Relaxed surfaces of TiV3 (Fm-3m)

Miller indices refer to the conventional cell with roughly a = 6.1 Å. A slab's termination, or an adsorbate's site, needn't be the most stable one. Unless it was free, the lattice is the bulk crystal's, which may come from another functional.

A (110) slab (5 Ti and 15 V atoms, net moment 4.4 μB), relaxed in r2SCAN:
20
Lattice="4.3842 0 0 0 6.2002 0 0 0 23.4684" pbc="T T F"
Ti 0 0.113 7.205
V 0 3.064 7.446
V 2.192 4.63 7.519
V 2.192 1.508 7.56
V 2.192 0.004 9.541
V 0 1.512 9.542
V 0 4.696 9.453
Ti 2.192 3.119 9.6
V 2.192 1.51 11.734
V 0 3.061 11.734
V 2.192 4.668 11.734
Ti 0 6.171 11.734
V 2.192 0.004 13.927
V 0 1.512 13.927
Ti 2.192 3.119 13.868
V 0 4.696 14.015
V 2.192 1.508 15.908
V 2.192 4.63 15.949
V 0 3.064 16.022
Ti 0 0.113 16.263

A (100) slab (4 Ti and 12 V atoms, net moment 0.4 μB), relaxed in r2SCAN with the first 8 atoms held:
16
Lattice="4.3842 0 0 0 4.3842 0 0 0 25.5503" pbc="T T F"
V 2.192 0 10.45
V 0 2.192 10.45
V 0 0 12
Ti 2.192 2.192 12
V 2.192 0 13.55
V 0 2.192 13.55
Ti 0 0 15.1
V 2.192 2.192 15.1
V 2.192 0 7.513
V 0 2.192 7.489
Ti 0 0 8.948
V 2.192 2.192 8.905
V 2.192 0 16.636
V 0 2.192 16.591
V 0 0 18.04
Ti 2.192 2.192 18.049

A (210) slab (16 Ti and 48 V atoms, net moment 1.1 μB), relaxed in r2SCAN:
64
Lattice="6.2002 0 0 0 13.8641 0 0 0 25.7912" pbc="T T F"
V 3.173 0.127 7.585
Ti 6.127 0.23 7.559
V 4.716 11.867 8.144
V 1.529 11.873 8.161
V 1.571 5.027 8.284
V 4.554 5.082 8.252
Ti 0.106 9.652 8.612
Ti 3.084 2.767 8.759
V 3.103 9.764 8.761
V 6.175 2.81 8.857
V 1.585 0.686 9.46
V 4.677 0.73 9.452
V 1.531 7.593 9.501
V 4.578 7.625 9.492
V 0.045 12.509 10.08
Ti 3.157 12.508 10.113
V 3.062 5.485 10.176
Ti 6.153 5.508 10.204
V 4.697 10.348 10.695
V 4.619 3.48 10.828
V 1.534 10.394 10.774
V 1.56 3.489 10.857
V 3.121 1.417 11.505
Ti 6.192 1.382 11.483
Ti 3.088 8.325 11.499
V 6.183 8.319 11.455
V 1.54 6.254 12.236
V 1.571 13.135 12.195
V 4.668 13.149 12.219
V 4.621 6.264 12.255
Ti 6.184 11.068 12.838
V 0.003 4.136 12.898
V 3.103 11.114 12.894
Ti 3.084 4.182 12.953
V 1.52 8.987 13.536
V 1.568 2.101 13.573
V 4.671 2.116 13.597
V 4.64 8.997 13.555
Ti 3.091 0.005 14.308
V 3.083 6.931 14.336
Ti 6.188 6.926 14.292
V 0.02 13.834 14.287
V 4.661 11.761 14.935
V 4.634 4.856 15.017
V 1.519 11.77 14.963
V 1.596 4.902 15.096
Ti 3.052 9.742 15.588
V 6.162 9.766 15.615
Ti 0.056 2.742 15.679
V 3.145 2.741 15.711
V 1.576 0.657 16.339
V 4.685 0.7 16.331
V 1.478 7.625 16.299
V 4.631 7.658 16.29
V 3.074 12.44 16.935
V 0.003 5.486 17.03
Ti 6.185 12.483 17.032
Ti 3.206 5.599 17.179
V 1.454 10.169 17.539
V 4.671 10.223 17.508
V 1.615 3.383 17.648
V 4.63 3.377 17.63
Ti 3.027 1.157 18.232
V 0.073 1.259 18.206

A (331) slab (16 Ti and 48 V atoms, net moment 7.4 μB), relaxed in r2SCAN:
64
Lattice="4.3842 0 0 0 19.1103 0 0 0 26.0794" pbc="T T F"
Ti 0 0.544 7.647
V 0 8.129 7.946
V 2.192 17.62 7.971
V 2.192 6.531 8.202
V 0 16.176 8.182
V 0 4.977 8.535
Ti 2.192 3.346 8.597
Ti 0 13.084 8.622
V 2.192 14.574 8.608
V 2.192 11.488 9.197
V 0 2.1 9.425
V 2.192 0.583 9.452
V 0 10.02 9.688
V 2.192 8.542 9.769
V 0 18.174 9.78
Ti 0 7.02 10.17
Ti 2.192 16.628 10.231
V 2.192 5.404 10.495
V 0 15.03 10.538
V 0 4.01 10.925
V 2.192 13.559 10.879
V 2.192 2.511 11.243
V 0 12.09 11.196
Ti 2.192 10.527 11.605
Ti 0 0.945 11.708
V 0 9.027 11.95
V 2.192 18.579 11.962
V 2.192 7.535 12.304
V 0 17.077 12.339
V 0 5.992 12.688
V 2.192 15.562 12.681
Ti 2.192 4.498 13.041
Ti 0 14.047 13.041
V 0 3.034 13.428
V 2.192 12.553 13.371
V 0 11.053 13.738
V 2.192 1.5 13.821
V 2.192 9.57 14.046
V 0 19.083 14.099
Ti 0 8.066 14.405
Ti 2.192 17.669 14.449
V 2.192 6.49 14.83
V 0 16.04 14.791
V 2.192 14.559 15.138
V 0 5.073 15.201
V 2.192 3.61 15.617
V 0 13.13 15.583
Ti 0 1.949 15.919
Ti 2.192 11.505 15.887
V 2.192 0.486 16.264
V 2.192 8.552 16.343
V 0 9.98 16.329
V 0 18.096 16.644
V 2.192 16.481 16.729
V 0 7.11 16.876
Ti 2.192 5.681 17.414
Ti 0 15.295 17.409
V 0 4.071 17.499
V 2.192 13.569 17.498
V 0 12.121 17.82
V 2.192 2.448 17.9
V 2.192 10.318 18.088
V 0 1.026 18.332
Ti 2.192 18.51 18.459
